Relaxed crystal structures

Tl2Ca3Br8 (C2/m), relaxed in r2SCAN+rVV10:
{"group": "C2/m", "cell": {"a": 15.855, "b": 8.477, "c": 7.358, "beta": 108.23}, "sites": [["Tl", "4i", 0.2665, 0, 0.8362], ["Ca", "2a", 0, 0, 0], ["Ca", "4h", 0, 0.2586, 0.5], ["Br", "4i", 0.1041, 0, 0.4036], ["Br", "4i", 0.3837, 0, 0.5469], ["Br", "8j", 0.1062, 0.2355, 0.8969]]}

TlCa2Cl5 (P21/c), relaxed in r2SCAN+rVV10:
{"group": "P2_1/c", "cell": {"a": 8.602, "b": 7.615, "c": 12.057, "beta": 89.73}, "sites": [["Tl", "4e", 0.5099, 0.0538, 0.1654], ["Ca", "4e", 0.0023, 0.0251, 0.1788], ["Ca", "4e", 0.2465, 0.4329, 0.9941], ["Cl", "4e", 0.9605, 0.1604, 0.4018], ["Cl", "4e", 0.2072, 0.047, 0.9973], ["Cl", "4e", 0.5339, 0.1735, 0.4218], ["Cl", "4e", 0.2209, 0.314, 0.2153], ["Cl", "4e", 0.788, 0.3389, 0.184]]}

TlCa2Cl5 (P21/c), relaxed in optB88-vdW:
{"group": "P2_1/c", "cell": {"a": 8.631, "b": 7.667, "c": 12.116, "beta": 89.68}, "sites": [["Tl", "4e", 0.5096, 0.0541, 0.1664], ["Ca", "4e", 0.0025, 0.0246, 0.1788], ["Ca", "4e", 0.2458, 0.4339, 0.9942], ["Cl", "4e", 0.9605, 0.1602, 0.4015], ["Cl", "4e", 0.2058, 0.0475, 0.9971], ["Cl", "4e", 0.5331, 0.1738, 0.4232], ["Cl", "4e", 0.2198, 0.3142, 0.2143], ["Cl", "4e", 0.7888, 0.3394, 0.1838]]}

CsCaI3 (Pnma), relaxed in r2SCAN+rVV10:
{"group": "Pnma", "cell": {"a": 10.534, "b": 4.67, "c": 17.54}, "sites": [["Cs", "4c", 0.0725, 0.25, 0.1728], ["Ca", "4c", 0.3386, 0.25, 0.9422], ["I", "4c", 0.2107, 0.25, 0.7869], ["I", "4c", 0.3322, 0.25, 0.5034], ["I", "4c", 0.4712, 0.25, 0.1049]]}

Ca2InCl5 (Cmcm), relaxed in r2SCAN+rVV10:
{"group": "Cmcm", "cell": {"a": 5.42, "b": 12.517, "c": 13.427}, "sites": [["Ca", "8f", 0, 0.1468, 0.0609], ["In", "4c", 0, 0.4598, 0.25], ["Cl", "4c", 0, 0.2271, 0.25], ["Cl", "8f", 0, 0.0567, 0.6229], ["Cl", "8f", 0, 0.3414, 0.5355]]}

Ca2InCl5 (P21/c), relaxed in r2SCAN+rVV10:
{"group": "P2_1/c", "cell": {"a": 8.599, "b": 7.576, "c": 12.084, "beta": 89.88}, "sites": [["In", "4e", 0.5132, 0.0445, 0.1647], ["Ca", "4e", 0.0033, 0.0243, 0.1792], ["Ca", "4e", 0.2467, 0.4323, 0.9947], ["Cl", "4e", 0.9604, 0.1603, 0.4018], ["Cl", "4e", 0.2078, 0.0471, 0.9971], ["Cl", "4e", 0.5331, 0.169, 0.4165], ["Cl", "4e", 0.2214, 0.3135, 0.2162], ["Cl", "4e", 0.7887, 0.3364, 0.1826]]}
